Relaxed surfaces of PbTiO4 (P2/c)

Miller indices refer to the conventional cell with roughly a = 4.8 Å, b = 5.7 Å, c = 5.1 Å, beta = 90.5°. A slab's termination, or an adsorbate's site, needn't be the most stable one. Unless it was free, the lattice is the bulk crystal's, which may come from another functional.

A (221) slab (48 O, 12 Pb and 12 Ti atoms), relaxed in r2SCAN+rVV10:
72
Lattice="7.4659 0 0 -3.3281 11.0265 0 0 0 23.8884" pbc="T T F"
O 3.878 0.783 7.206
Pb 2.489 10.465 7.191
O 5.578 2.984 7.335
O 1.757 1.597 7.593
O 2.854 4.093 7.618
O 0.116 9.168 7.569
O 5.427 6.422 7.761
O -2.61 9.97 7.835
Ti -0.905 10.689 7.84
Ti 3.861 2.572 7.865
O 4.211 7.041 7.935
Pb -0.007 2.487 8.125
O 0.914 6.764 8.907
O 2.336 9.143 9.005
O 6.442 0.851 9.058
O 0.168 4.292 9.118
Pb 2.764 5.626 9.062
Ti -0.958 5.856 9.245
Ti 0.586 8.602 9.301
Pb 4.409 8.737 9.573
O -0.49 10.45 9.599
O 3.867 2.393 9.694
O 4.878 5.065 9.756
O -1.188 7.709 9.865
O 0.979 2.009 10.577
O 2.33 4.499 10.841
O 3.389 7.231 10.809
Ti 6.682 0.94 10.896
Pb 2.824 1.043 10.997
O 4.345 10.294 11.014
O -0.395 5.522 11.157
O 4.961 0.358 11.341
O 6.318 2.842 11.261
Ti 0.602 3.881 11.271
O 0.81 8.582 11.321
Pb 4.453 3.839 11.434
Pb -0.315 7.188 12.454
O -0.823 10.668 12.547
O 3.328 2.445 12.568
Ti 3.536 7.146 12.618
O -2.181 8.184 12.627
O 4.533 5.504 12.732
O -0.207 0.732 12.874
Pb 1.314 9.984 12.892
O 1.807 6.527 13.047
Ti -2.544 10.086 12.993
O 0.749 3.795 13.079
O 3.159 9.018 13.312
O 5.326 3.317 14.024
O -0.74 5.961 14.133
O 0.271 8.634 14.195
O 4.627 0.576 14.29
Pb -0.271 2.29 14.316
Ti 3.552 2.424 14.587
Ti 5.096 5.171 14.644
Pb 1.374 5.401 14.826
O 3.97 6.734 14.771
O -2.304 10.175 14.831
O 1.802 1.884 14.883
O 3.223 4.262 14.981
Pb 4.144 8.54 15.763
Ti 5.043 0.337 16.048
O -0.073 3.986 15.953
Ti 0.277 8.454 16.024
O 6.748 1.056 16.053
O -1.29 4.605 16.128
O 4.022 1.859 16.319
O 1.283 6.934 16.27
O 2.381 9.43 16.296
O -1.44 8.043 16.553
Pb 1.648 0.562 16.697
O 0.26 10.244 16.683

A (11-1) slab (32 O, 8 Pb and 8 Ti atoms), relaxed in r2SCAN+rVV10:
48
Lattice="6.8819 0 0 -3.1805 6.7545 0 0 0 26.0155" pbc="T T F"
O -0.465 4.889 7.38
O 2.267 4.855 7.5
O 4.555 2.771 7.643
O 2.704 0.631 8.22
O 0.505 2.321 8.168
Pb 2.585 2.89 8.243
Ti 0.913 5.816 8.248
Ti -0.982 3.585 8.53
Pb 0.707 0.148 8.73
O 5.507 0.278 9.086
O 4.567 4.899 9.414
O 0.489 4.757 9.654
O 2.711 3.012 10.373
O 5.495 2.938 10.468
O 0.905 0.883 10.767
Ti 4.145 4.206 11.198
Pb 5.681 0.999 11.262
O 3.606 0.436 11.373
O 2.774 5.522 11.53
Pb 0.716 4.972 11.743
Ti 2.279 1.737 11.762
O -1.391 5.09 12.197
O 0.852 3.007 12.482
O 3.664 2.939 12.621
O 5.877 1.125 13.394
O 1.808 1.058 13.534
O 0.87 5.729 13.818
Ti 0.38 2.328 14.253
Pb -1.237 5.847 14.272
O 3.587 5.297 14.485
O -0.946 3.628 14.643
Pb 3.86 3.066 14.754
Ti 2.216 6.613 14.818
O 1.754 3.181 15.249
O 4.047 1.126 15.547
O -0.051 1.053 15.643
O -1.01 6.061 16.361
O 1.794 5.92 16.601
O 4.035 3.786 16.929
Pb 1.953 3.916 17.286
Ti 3.642 0.479 17.485
Pb 0.074 1.174 17.772
O 2.154 1.744 17.847
O -0.044 3.433 17.796
Ti -1.434 5.003 17.767
O 4.987 1.293 18.372
O -2.788 5.964 18.515
O -0.056 5.93 18.636

A (012) slab (40 O, 10 Pb and 10 Ti atoms), relaxed in r2SCAN+rVV10:
60
Lattice="4.7827 0 0 -0.2063 12.5649 0 0 0 28.8448" pbc="T T F"
O 4.588 4.307 7.349
O 3.437 4.2 8.05
Ti 0.069 5.192 9.075
O 0.786 6.812 9.058
O 3.601 8.765 9.201
Pb 2.102 10.349 9.38
O 0.709 12.053 9.759
O 1.191 4.103 10.009
Pb 2.323 2.026 10.075
O 3.576 5.969 10.238
Ti 4.528 7.774 10.362
O 1.05 9.128 10.803
O 3.266 10.896 11.133
Ti -0.162 12.149 11.41
O 0.738 1.462 11.478
O 3.392 3.306 11.616
Pb 2.223 5.17 11.645
O 0.822 6.706 11.984
O 3.549 7.986 12.081
O 3.528 0.703 12.495
Pb 2.169 9.471 12.611
O 0.933 11.387 12.606
Ti 4.539 2.454 12.806
O 1.002 3.876 12.992
O 3.317 5.557 13.447
Ti 4.528 7 13.556
O 0.742 8.742 13.982
O 3.251 10.632 14.048
Pb 2.08 12.558 14.04
O 0.829 1.49 14.362
O 3.541 2.715 14.482
Pb 2.084 4.211 14.805
O 0.913 6.138 14.797
O 3.422 8.028 14.862
Ti 4.419 9.77 15.289
O 0.847 11.212 15.398
O 3.368 0.329 15.853
Ti 4.614 1.751 16.039
O 3.231 5.383 16.238
Pb 1.995 7.299 16.234
O 0.843 3.502 16.349
O 0.615 8.784 16.764
O 3.342 10.064 16.86
O 0.978 0.899 17.228
Pb 1.941 11.6 17.2
O 3.632 2.743 17.367
Ti 4.326 4.621 17.435
O 0.898 5.874 17.712
O 3.114 7.642 18.042
Ti 4.418 8.996 18.483
O 0.588 10.801 18.606
O 3.179 0.102 18.836
Pb 2.047 2.179 18.77
O 3.455 4.717 19.086
Pb 2.062 6.421 19.464
O 0.563 8.005 19.644
O 3.378 9.957 19.787
Ti 4.095 11.578 19.77
O 0.933 0.005 20.795
O 4.358 12.463 21.496

A (021) slab (40 O, 10 Pb and 10 Ti atoms), relaxed in r2SCAN+rVV10:
60
Lattice="4.7827 0 0 -0.4125 11.77 0 0 0 28.0313" pbc="T T F"
O 0.202 0.622 7.618
O 1.527 0.595 8.044
O 0.343 6.811 8.065
O 0.553 9.548 8.328
Pb 2.147 5.497 8.376
Ti -0.24 10.989 8.973
Ti -0.205 7.998 9.222
Pb 2.431 1.954 9.608
O 3.295 9.591 9.557
O 3.558 3.707 9.676
O 3.146 6.807 9.842
O 3.708 0.4 10.036
O 1.02 5.058 10.481
O 0.668 11.261 10.646
O 0.863 8.068 10.736
O 0.854 2.261 10.93
Pb 2.086 9.769 11.246
Ti 4.612 3.91 11.253
Pb 2.107 6.492 11.715
Ti 4.702 0.656 11.78
O 3.528 2.209 12.033
O 3.488 5.017 12.369
O 3.228 8.245 12.402
O 3.147 11.14 12.511
O 0.775 3.96 13.061
O 0.852 9.585 13.139
O 1.134 0.717 13.195
O 0.718 6.731 13.339
Pb 2.221 2.526 13.653
Ti 4.425 8.287 13.836
Ti 4.522 5.179 14.195
Pb 1.942 10.941 14.378
O 3.446 6.736 14.692
O 3.443 0.979 14.836
O 3.312 3.881 14.893
O 3.389 9.507 14.97
O 1.016 2.326 15.521
O 0.936 5.222 15.629
O 0.676 8.449 15.662
O 0.636 11.258 15.998
Ti 4.657 1.041 16.252
Pb 2.057 6.974 16.317
Pb 2.078 3.697 16.785
Ti 4.334 9.557 16.778
O 3.31 11.205 17.101
O 3.3 5.399 17.295
O 3.496 2.205 17.385
O 3.143 8.409 17.55
O 0.868 1.296 17.995
O 1.018 6.66 18.189
O 0.606 9.76 18.355
Pb 1.733 11.513 18.423
O 0.869 3.876 18.475
Ti 4.369 5.469 18.81
Ti 4.404 2.478 19.059
O 3.611 3.918 19.703
Pb 2.017 7.97 19.655
O 3.049 1.102 19.987
O 3.821 6.655 19.966
O 4.374 1.074 20.413

A (11-1) slab (48 O, 12 Pb and 12 Ti atoms), relaxed in r2SCAN+rVV10 with the first 24 atoms held:
72
Lattice="6.8819 0 0 -3.1805 6.7545 0 0 0 32.0788" pbc="T T F"
O 5.883 1.135 13.413
O 1.808 1.056 13.539
O 0.891 5.714 13.797
Ti 0.404 2.363 14.266
Pb -1.186 5.858 14.339
O 3.619 5.308 14.449
O -0.959 3.622 14.598
Pb 3.845 3.072 14.708
Ti 2.255 6.567 14.781
O 1.768 3.216 15.25
O 4.032 1.119 15.508
O -0.043 1.04 15.634
O -0.999 6.001 16.445
O 1.808 5.922 16.571
O 4.072 3.825 16.829
Ti 3.585 0.474 17.297
Pb 1.995 3.969 17.371
O -0.082 3.419 17.481
O 2.221 1.733 17.63
Pb 0.144 1.183 17.74
Ti -1.446 4.678 17.813
O 4.949 1.327 18.281
O 4.032 5.985 18.539
O -0.043 5.906 18.665
O -0.474 4.889 7.375
O 2.261 4.86 7.497
O 4.543 2.773 7.647
O 2.687 0.631 8.219
O 0.493 2.323 8.163
Pb 2.573 2.894 8.248
Ti 0.902 5.819 8.238
Ti -0.991 3.585 8.529
Pb 0.688 0.152 8.726
O 5.492 0.28 9.091
O 4.562 4.904 9.419
O 0.482 4.752 9.641
O 2.706 3.01 10.374
O -1.384 2.945 10.474
O 0.892 0.883 10.765
Ti 4.145 4.228 11.201
Pb 5.67 1.007 11.279
O 3.598 0.431 11.369
O 2.757 5.52 11.531
Pb 0.691 4.965 11.724
Ti 2.268 1.725 11.756
O -1.4 5.101 12.217
O 0.86 3.007 12.486
O 3.668 2.927 12.601
O 2.172 4.114 19.478
O 4.98 4.034 19.593
O 0.358 1.94 19.861
Ti 3.572 5.316 20.323
Pb 5.149 2.076 20.354
O 3.083 1.522 20.548
O 2.242 6.61 20.71
Pb 0.17 6.034 20.8
Ti 1.695 2.813 20.878
O -1.934 6.158 21.313
O 0.342 4.096 21.605
O 3.134 4.031 21.705
O 5.358 2.289 22.437
O 1.278 2.137 22.66
O 3.529 0.007 22.988
Pb 1.451 0.134 23.353
Ti -0.051 3.456 23.55
Ti 4.938 1.222 23.84
Pb 3.267 4.147 23.83
O -1.535 4.718 23.915
O 3.153 6.41 23.86
O 1.297 4.268 24.432
O 3.579 2.181 24.582
O -0.568 2.152 24.704
